Relaxed structures: Fd-3m Si(110) on R-3 Y6WO12(01-12)

3 cells of Si(110) on 1 of Y6WO12(01-12), with [1-1-2] along [01-1-1]; the film is strained by +3.5% and −3.5% in the plane and +0.4% along its normal. The learned potential PET-MAD placed the film on the substrate, for up to three pairs of terminations. DFT then relaxed up to 6 Å on each side of the interface, with the rest of the substrate held and the rest of the film rigid, and the same atoms of each slab alone.

The interface (H6O60Si72W5Y30), relaxed in r2SCAN+rVV10:
173
Lattice="6.4185 0 0 0 9.7368 0 0 0 57.6" pbc="T T F"
Y 4.757 5.492 6.803
O 5.141 3.493 7.054
O 2.298 8.449 7.447
O 2.605 1.571 7.739
O 6.058 6.76 7.671
Y 0.389 2.398 8.006
O 3.641 5.606 8.543
Y 1.548 6.46 8.613
W 2.592 9.689 8.727
O 1.448 4.049 8.817
O 4.447 9.332 8.88
Y 3.52 3.224 9.114
O 0.802 0.462 9.191
O 5.582 2.84 9.737
Y 4.769 7.244 9.763
O 2.404 8.078 9.981
O 3.182 1.252 10.333
O 0.284 6.129 10.359
Y 5.463 0.798 10.698
Y 0.582 4.056 11.043
O 2.951 3.86 11.332
O 5.742 8.454 11.307
O 3.769 6.449 11.799
Y 1.265 7.478 11.882
O 0.52 2.073 11.968
Y 2.526 1.447 12.571
O 5.376 4.354 12.708
O 4.63 0.777 12.783
W 3.518 4.868 12.878
O 1.66 5.382 13.047
O 2.406 8.96 12.973
Y 4.51 8.29 13.185
O 0.095 7.718 13.821
Y 5.769 2.277 13.879
O 3.3 3.273 13.951
O 4.08 5.95 14.381
O 1.274 1.242 14.471
Y 0.039 5.698 14.737
Y 1.545 8.907 15.088
O 0.31 3.626 15.354
O 3.923 8.655 15.444
O 4.702 1.595 15.874
Y 2.234 2.592 15.947
O 1.489 6.888 16.004
Y 3.493 6.315 16.64
O 6.343 9.223 16.778
W 4.485 0 16.947
O 5.596 5.646 16.853
O 3.373 4.091 17.042
O 2.627 0.514 17.117
Y 5.477 3.422 17.254
O 1.062 2.849 17.891
Y 0.318 7.145 17.948
O 4.267 8.141 18.021
O 5.047 1.081 18.451
O 2.241 6.111 18.54
Y 1.006 0.83 18.807
Y 2.512 4.038 19.158
O 1.277 8.495 19.424
O 4.889 3.787 19.514
O 5.669 6.464 19.943
Y 3.2 7.46 20.016
O 2.456 2.019 20.073
Y 4.46 1.447 20.71
O 0.891 4.354 20.847
O 0.145 0.777 20.922
W 5.452 4.868 21.017
O 4.34 8.96 21.112
O 3.594 5.382 21.186
Y 0.025 8.29 21.324
O 2.031 7.639 21.949
Y 1.279 2.28 22.032
O 5.193 3.271 22.079
O 3.199 1.281 22.57
O 6.02 5.882 22.554
Y 1.997 5.682 22.933
Y 3.466 8.929 23.205
O 5.737 8.52 23.516
O 2.277 3.587 23.695
O 0.11 1.75 23.927
Y 4.255 2.503 24.031
O 3.367 6.904 24.267
O 1.683 9.234 24.637
Y 5.459 6.54 24.706
O 4.486 0.475 24.994
O 1.077 5.709 25.039
W 6.338 0.062 25.103
O 5.183 4.17 25.296
Y 0.904 3.352 25.418
Y 2.065 7.411 26.021
O 6.241 8.213 26.105
O 0.329 1.227 26.407
O 2.832 2.91 26.727
O 4.117 6.527 26.964
Y 4.37 4.331 27.237
Si 2.406 0.014 28.173
Si 2.327 2.388 28.27
Si 0.697 5.961 28.394
Si 4.926 6.947 28.402
Si 0.375 3.603 28.537
Si 4.518 9.189 28.866
Si 3.58 3.432 30.194
Si 3.714 5.9 30.261
Si 5.938 0.349 30.421
Si 5.79 2.712 30.415
Si 1.538 6.748 30.401
Si 1.661 9.106 30.356
Si 2.614 2.679 32.237
Si 4.756 6.719 32.241
Si 2.638 0.284 32.274
Si 0.454 3.531 32.308
Si 0.509 5.908 32.309
Si 4.793 9.129 32.284
Si 5.833 0.265 34.205
Si 5.856 2.66 34.204
Si 3.693 3.511 34.205
Si 3.716 5.905 34.204
Si 1.554 6.756 34.205
Si 1.577 9.151 34.204
Si 2.624 0.265 36.132
Si 2.646 2.66 36.131
Si 0.484 3.511 36.132
Si 0.507 5.905 36.131
Si 4.763 6.756 36.132
Si 4.786 9.151 36.131
Si 5.833 0.265 38.059
Si 5.856 2.66 38.058
Si 3.693 3.511 38.059
Si 3.716 5.905 38.058
Si 1.554 6.756 38.059
Si 1.577 9.151 38.058
Si 2.624 0.265 39.985
Si 2.646 2.66 39.984
Si 0.484 3.511 39.985
Si 0.507 5.905 39.984
Si 4.763 6.756 39.985
Si 4.786 9.151 39.984
Si 5.833 0.265 41.912
Si 5.856 2.66 41.911
Si 3.693 3.511 41.912
Si 3.716 5.905 41.911
Si 1.554 6.756 41.912
Si 1.577 9.151 41.911
Si 2.624 0.265 43.839
Si 2.646 2.66 43.838
Si 0.484 3.511 43.839
Si 0.507 5.905 43.838
Si 4.763 6.756 43.839
Si 4.786 9.151 43.838
Si 5.834 0.262 45.759
Si 5.855 2.656 45.759
Si 3.695 3.508 45.759
Si 3.715 5.901 45.759
Si 1.555 6.753 45.759
Si 1.576 9.147 45.759
Si 2.623 0.262 47.681
Si 2.647 2.651 47.68
Si 0.484 3.508 47.681
Si 0.508 5.897 47.68
Si 4.763 6.753 47.681
Si 4.787 9.143 47.68
Si 5.835 0.275 49.589
Si 5.851 2.637 49.588
Si 3.695 3.52 49.589
Si 3.711 5.883 49.588
Si 1.556 6.766 49.589
Si 1.572 9.128 49.588
H 0.193 3.088 50.794
H 2.935 3.065 50.792
H 0.795 6.311 50.792
H 4.472 6.333 50.794
H 2.332 9.579 50.794
H 5.074 9.557 50.792

The strained slab of Fd-3m Si(110) alone (H6Si72), relaxed in r2SCAN+rVV10:
78
Lattice="6.4185 0 0 0 9.7368 0 0 0 35.84" pbc="T T F"
Si 2.348 0.29 6.614
Si 0.208 3.535 6.616
Si 4.487 6.781 6.615
Si 2.177 2.549 7.338
Si 0.037 5.795 7.339
Si 4.317 9.04 7.337
Si 5.893 2.639 8.714
Si 3.753 5.884 8.713
Si 1.615 9.13 8.713
Si 5.846 0.264 8.787
Si 3.706 3.509 8.788
Si 1.566 6.755 8.789
Si 2.595 0.247 10.69
Si 2.631 2.642 10.713
Si 0.457 3.494 10.691
Si 0.489 5.889 10.713
Si 4.734 6.74 10.69
Si 4.77 9.135 10.712
Si 5.817 0.255 12.638
Si 5.84 2.65 12.637
Si 3.678 3.501 12.638
Si 3.701 5.895 12.637
Si 1.538 6.746 12.638
Si 1.561 9.141 12.637
Si 2.608 0.255 14.565
Si 2.631 2.65 14.564
Si 0.469 3.501 14.565
Si 0.491 5.895 14.564
Si 4.748 6.746 14.565
Si 4.77 9.141 14.564
Si 5.817 0.255 16.492
Si 5.84 2.65 16.491
Si 3.678 3.501 16.492
Si 3.701 5.895 16.491
Si 1.538 6.746 16.492
Si 1.561 9.141 16.491
Si 2.608 0.255 18.418
Si 2.631 2.65 18.418
Si 0.469 3.501 18.418
Si 0.491 5.895 18.418
Si 4.748 6.746 18.418
Si 4.77 9.141 18.418
Si 5.817 0.255 20.345
Si 5.84 2.65 20.344
Si 3.678 3.501 20.345
Si 3.701 5.895 20.344
Si 1.538 6.746 20.345
Si 1.561 9.141 20.344
Si 2.608 0.255 22.272
Si 2.631 2.65 22.271
Si 0.469 3.501 22.272
Si 0.491 5.895 22.271
Si 4.748 6.746 22.272
Si 4.77 9.141 22.271
Si 5.819 0.252 24.192
Si 5.84 2.645 24.192
Si 3.679 3.498 24.192
Si 3.7 5.891 24.192
Si 1.54 6.743 24.192
Si 1.561 9.137 24.192
Si 2.608 0.252 26.114
Si 2.632 2.641 26.113
Si 0.468 3.498 26.114
Si 0.492 5.887 26.113
Si 4.747 6.743 26.114
Si 4.771 9.133 26.113
Si 5.819 0.265 28.022
Si 5.835 2.627 28.021
Si 3.68 3.51 28.022
Si 3.696 5.873 28.021
Si 1.54 6.756 28.022
Si 1.556 9.118 28.021
H 0.177 3.078 29.227
H 2.919 3.055 29.225
H 0.78 6.301 29.225
H 4.457 6.323 29.227
H 5.059 9.546 29.225
H 2.317 9.569 29.227

The interface (H6O60Si72W5Y30), relaxed in r2SCAN+rVV10:
173
Lattice="6.4185 0 0 0 9.7368 0 0 0 60.48" pbc="T T F"
O 6.116 1.258 7.857
Y 6.283 9.087 8.676
O 2.111 8.631 8.884
O 6.152 7.045 9.34
O 2.733 1.651 9.392
Y 0.535 2.374 9.367
Y 1.646 6.368 10.08
O 4.524 9.268 10.143
O 1.423 4.129 10.319
O 3.716 5.506 10.29
W 2.695 9.717 10.286
O 0.73 0.428 10.514
Y 3.487 3.418 10.74
O 5.558 2.807 11.061
Y 4.873 7.079 11.17
O 2.448 8.135 11.421
O 3.169 1.045 11.871
O 0.381 6.11 11.879
Y 5.491 0.79 12.169
Y 0.536 4.03 12.469
O 5.745 8.457 12.768
O 2.902 3.747 12.875
O 3.763 6.407 13.293
O 0.501 2.033 13.402
Y 1.268 7.479 13.369
Y 2.526 1.447 14.062
O 5.376 4.354 14.2
O 4.63 0.777 14.274
W 3.518 4.868 14.369
O 1.66 5.382 14.539
O 2.406 8.96 14.464
Y 4.51 8.29 14.676
O 0.095 7.718 15.313
Y 5.769 2.277 15.37
O 3.3 3.273 15.443
O 4.08 5.95 15.872
O 1.274 1.242 15.962
Y 0.039 5.698 16.229
Y 1.545 8.907 16.58
O 0.31 3.626 16.846
O 3.923 8.655 16.936
O 4.702 1.595 17.365
Y 2.234 2.592 17.438
O 1.489 6.888 17.495
Y 3.493 6.315 18.132
O 5.596 5.646 18.344
O 6.343 9.223 18.269
W 4.485 0 18.439
O 3.373 4.091 18.534
O 2.627 0.514 18.608
Y 5.477 3.422 18.746
O 1.062 2.849 19.382
Y 0.318 7.145 19.44
O 4.267 8.141 19.512
O 5.047 1.081 19.942
O 2.241 6.111 20.032
Y 1.006 0.83 20.298
Y 2.512 4.038 20.649
O 1.277 8.495 20.915
O 4.889 3.787 21.005
O 5.669 6.464 21.435
Y 3.2 7.46 21.508
O 2.456 2.019 21.565
Y 4.46 1.447 22.201
O 0.891 4.354 22.339
O 0.145 0.777 22.413
W 5.452 4.868 22.508
O 4.34 8.96 22.603
O 3.594 5.382 22.678
Y 0.025 8.29 22.815
O 2.04 7.719 23.476
Y 1.285 2.265 23.551
O 5.242 3.301 23.587
O 6.012 6.014 23.997
O 3.213 1.248 24.119
Y 1.957 5.676 24.332
Y 3.456 8.922 24.724
O 2.214 3.644 25.008
O 5.813 8.763 24.973
O 0.201 1.627 25.638
Y 4.134 2.602 25.698
O 3.358 6.909 25.798
Y 5.383 6.219 26.172
O 1.061 5.637 26.378
O 1.831 9.261 26.432
W 6.338 9.675 26.533
O 5.271 4.165 26.618
O 4.525 0.412 26.782
Y 0.98 3.504 26.947
O 2.795 2.497 27.38
O 6.225 8.004 27.421
Y 1.932 7.196 27.501
Y 2.871 0.646 28.307
O 0.526 0.916 28.353
O 3.154 8.228 29.025
Si 2.285 5.127 29.908
Si 0.061 0.792 30.026
Si 4.477 1.924 30.264
Si 4.39 4.249 30.387
Si 2.466 7.499 30.38
Si 0.233 8.21 30.351
Si 1.309 1.8 31.894
Si 1.383 4.226 31.951
Si 5.623 5.078 32.145
Si 3.488 0.997 32.163
Si 5.616 7.43 32.23
Si 3.489 8.352 32.267
Si 0.295 1.01 33.955
Si 2.373 5.022 33.979
Si 4.532 1.827 34.071
Si 4.556 4.201 34.057
Si 2.388 7.423 34.087
Si 0.265 8.355 34.087
Si 3.484 0.965 35.968
Si 1.322 1.816 35.969
Si 1.345 4.21 35.968
Si 5.601 5.061 35.969
Si 5.624 7.456 35.968
Si 3.461 8.307 35.969
Si 0.275 0.965 37.895
Si 4.531 1.816 37.896
Si 4.554 4.21 37.895
Si 2.392 5.061 37.896
Si 2.414 7.456 37.895
Si 0.252 8.307 37.896
Si 3.484 0.965 39.822
Si 1.322 1.816 39.823
Si 1.345 4.21 39.822
Si 5.601 5.061 39.823
Si 5.624 7.456 39.822
Si 3.461 8.307 39.823
Si 0.275 0.965 41.748
Si 4.531 1.816 41.749
Si 4.554 4.21 41.748
Si 2.392 5.061 41.749
Si 2.414 7.456 41.748
Si 0.252 8.307 41.749
Si 3.484 0.965 43.675
Si 1.322 1.816 43.676
Si 1.345 4.21 43.675
Si 5.601 5.061 43.676
Si 5.624 7.456 43.675
Si 3.461 8.307 43.676
Si 0.275 0.965 45.602
Si 4.531 1.816 45.603
Si 4.554 4.21 45.602
Si 2.392 5.061 45.603
Si 2.414 7.456 45.602
Si 0.252 8.307 45.603
Si 3.483 0.96 47.523
Si 1.323 1.813 47.523
Si 1.344 4.206 47.523
Si 5.602 5.058 47.523
Si 5.623 7.452 47.523
Si 3.463 8.304 47.523
Si 0.276 0.956 49.444
Si 4.531 1.812 49.445
Si 4.555 4.202 49.444
Si 2.391 5.058 49.445
Si 2.415 7.447 49.444
Si 0.252 8.304 49.445
Si 3.479 0.942 51.352
Si 1.324 1.825 51.353
Si 1.34 4.188 51.352
Si 5.603 5.071 51.353
Si 5.619 7.433 51.352
Si 3.463 8.316 51.353
H 0.563 1.37 52.556
H 4.24 1.393 52.558
H 2.1 4.638 52.558
H 4.842 4.616 52.556
H 2.703 7.861 52.556
H 6.379 7.884 52.558
